Relaxed structures from a DFT study of Mo (Im-3m); in hydrostatic tension

They can include metastable forms, forms that only their symmetry keeps from distorting, and reference structures, such as a clean host or a free molecule. Many lattices were held, and may come from another functional.

The crystal (Mo), relaxed in r2SCAN with its hydrostatic tensile strain held at 0.8%:
{"group": "Im-3m", "cell": {"a": 3.177}, "sites": [["Mo", "2a", 0, 0, 0]]}

The crystal (Mo), relaxed in r2SCAN with its hydrostatic tensile strain held at 2%:
{"group": "Im-3m", "cell": {"a": 3.214}, "sites": [["Mo", "2a", 0, 0, 0]]}

The crystal (Mo), relaxed in r2SCAN with its hydrostatic tensile strain held at 4%:
{"group": "Im-3m", "cell": {"a": 3.277}, "sites": [["Mo", "2a", 0, 0, 0]]}

The crystal (Mo), relaxed in r2SCAN with its hydrostatic tensile strain held at 6%:
{"group": "Im-3m", "cell": {"a": 3.34}, "sites": [["Mo", "2a", 0, 0, 0]]}

The crystal (Mo), relaxed in r2SCAN with its hydrostatic tensile strain held at 8%:
{"group": "Im-3m", "cell": {"a": 3.404}, "sites": [["Mo", "2a", 0, 0, 0]]}

The crystal (Mo), relaxed in r2SCAN with its hydrostatic tensile strain held at 10%:
{"group": "Im-3m", "cell": {"a": 3.467}, "sites": [["Mo", "2a", 0, 0, 0]]}

The crystal (Mo), relaxed in r2SCAN with its hydrostatic tensile strain held at 12%:
{"group": "Im-3m", "cell": {"a": 3.53}, "sites": [["Mo", "2a", 0, 0, 0]]}

The crystal (Mo), relaxed in r2SCAN with its hydrostatic tensile strain held at 14%:
{"group": "Im-3m", "cell": {"a": 3.593}, "sites": [["Mo", "2a", 0, 0, 0]]}

The crystal (Mo), relaxed in r2SCAN with its hydrostatic tensile strain held at 16%:
{"group": "Im-3m", "cell": {"a": 3.656}, "sites": [["Mo", "2a", 0, 0, 0]]}

The crystal (Mo), relaxed in r2SCAN with its hydrostatic tensile strain held at 18%:
{"group": "Im-3m", "cell": {"a": 3.719}, "sites": [["Mo", "2a", 0, 0, 0]]}

The crystal (Mo), relaxed in r2SCAN with its hydrostatic tensile strain held at 20%:
{"group": "Im-3m", "cell": {"a": 3.782}, "sites": [["Mo", "2a", 0, 0, 0]]}

The crystal (Mo), relaxed in PBEsol with its hydrostatic tensile strain held at 0.8%:
{"group": "Im-3m", "cell": {"a": 3.155}, "sites": [["Mo", "2a", 0, 0, 0]]}

The crystal (Mo), relaxed in PBEsol with its hydrostatic tensile strain held at 2%:
{"group": "Im-3m", "cell": {"a": 3.193}, "sites": [["Mo", "2a", 0, 0, 0]]}

The crystal (Mo), relaxed in PBEsol with its hydrostatic tensile strain held at 4%:
{"group": "Im-3m", "cell": {"a": 3.256}, "sites": [["Mo", "2a", 0, 0, 0]]}

The crystal (Mo), relaxed in PBEsol with its hydrostatic tensile strain held at 6%:
{"group": "Im-3m", "cell": {"a": 3.318}, "sites": [["Mo", "2a", 0, 0, 0]]}

The crystal (Mo), relaxed in PBEsol with its hydrostatic tensile strain held at 8%:
{"group": "Im-3m", "cell": {"a": 3.381}, "sites": [["Mo", "2a", 0, 0, 0]]}

The crystal (Mo), relaxed in PBEsol with its hydrostatic tensile strain held at 10%:
{"group": "Im-3m", "cell": {"a": 3.443}, "sites": [["Mo", "2a", 0, 0, 0]]}

The crystal (Mo), relaxed in PBEsol with its hydrostatic tensile strain held at 12%:
{"group": "Im-3m", "cell": {"a": 3.506}, "sites": [["Mo", "2a", 0, 0, 0]]}

The crystal (Mo), relaxed in PBEsol with its hydrostatic tensile strain held at 14%:
{"group": "Im-3m", "cell": {"a": 3.569}, "sites": [["Mo", "2a", 0, 0, 0]]}

The crystal (Mo), relaxed in PBEsol with its hydrostatic tensile strain held at 16%:
{"group": "Im-3m", "cell": {"a": 3.631}, "sites": [["Mo", "2a", 0, 0, 0]]}

The crystal (Mo), relaxed in PBEsol with its hydrostatic tensile strain held at 18%:
{"group": "Im-3m", "cell": {"a": 3.694}, "sites": [["Mo", "2a", 0, 0, 0]]}

The crystal (Mo), relaxed in PBEsol with its hydrostatic tensile strain held at 20%:
{"group": "Im-3m", "cell": {"a": 3.757}, "sites": [["Mo", "2a", 0, 0, 0]]}

The crystal (Mo), relaxed in RPBE with its hydrostatic tensile strain held at 0.8%:
{"group": "Im-3m", "cell": {"a": 3.201}, "sites": [["Mo", "2a", 0, 0, 0]]}

The crystal (Mo), relaxed in RPBE with its hydrostatic tensile strain held at 2%:
{"group": "Im-3m", "cell": {"a": 3.239}, "sites": [["Mo", "2a", 0, 0, 0]]}

The crystal (Mo), relaxed in RPBE with its hydrostatic tensile strain held at 4%:
{"group": "Im-3m", "cell": {"a": 3.303}, "sites": [["Mo", "2a", 0, 0, 0]]}

The crystal (Mo), relaxed in RPBE with its hydrostatic tensile strain held at 6%:
{"group": "Im-3m", "cell": {"a": 3.366}, "sites": [["Mo", "2a", 0, 0, 0]]}

The crystal (Mo), relaxed in RPBE with its hydrostatic tensile strain held at 8%:
{"group": "Im-3m", "cell": {"a": 3.43}, "sites": [["Mo", "2a", 0, 0, 0]]}

The crystal (Mo), relaxed in RPBE with its hydrostatic tensile strain held at 10%:
{"group": "Im-3m", "cell": {"a": 3.493}, "sites": [["Mo", "2a", 0, 0, 0]]}

The crystal (Mo), relaxed in RPBE with its hydrostatic tensile strain held at 12%:
{"group": "Im-3m", "cell": {"a": 3.557}, "sites": [["Mo", "2a", 0, 0, 0]]}

The crystal (Mo), relaxed in RPBE with its hydrostatic tensile strain held at 14%:
{"group": "Im-3m", "cell": {"a": 3.62}, "sites": [["Mo", "2a", 0, 0, 0]]}

The crystal (Mo), relaxed in RPBE with its hydrostatic tensile strain held at 16%:
{"group": "Im-3m", "cell": {"a": 3.684}, "sites": [["Mo", "2a", 0, 0, 0]]}

The crystal (Mo), relaxed in RPBE with its hydrostatic tensile strain held at 18%:
{"group": "Im-3m", "cell": {"a": 3.747}, "sites": [["Mo", "2a", 0, 0, 0]]}

The crystal (Mo), relaxed in RPBE with its hydrostatic tensile strain held at 20%:
{"group": "Im-3m", "cell": {"a": 3.811}, "sites": [["Mo", "2a", 0, 0, 0]]}
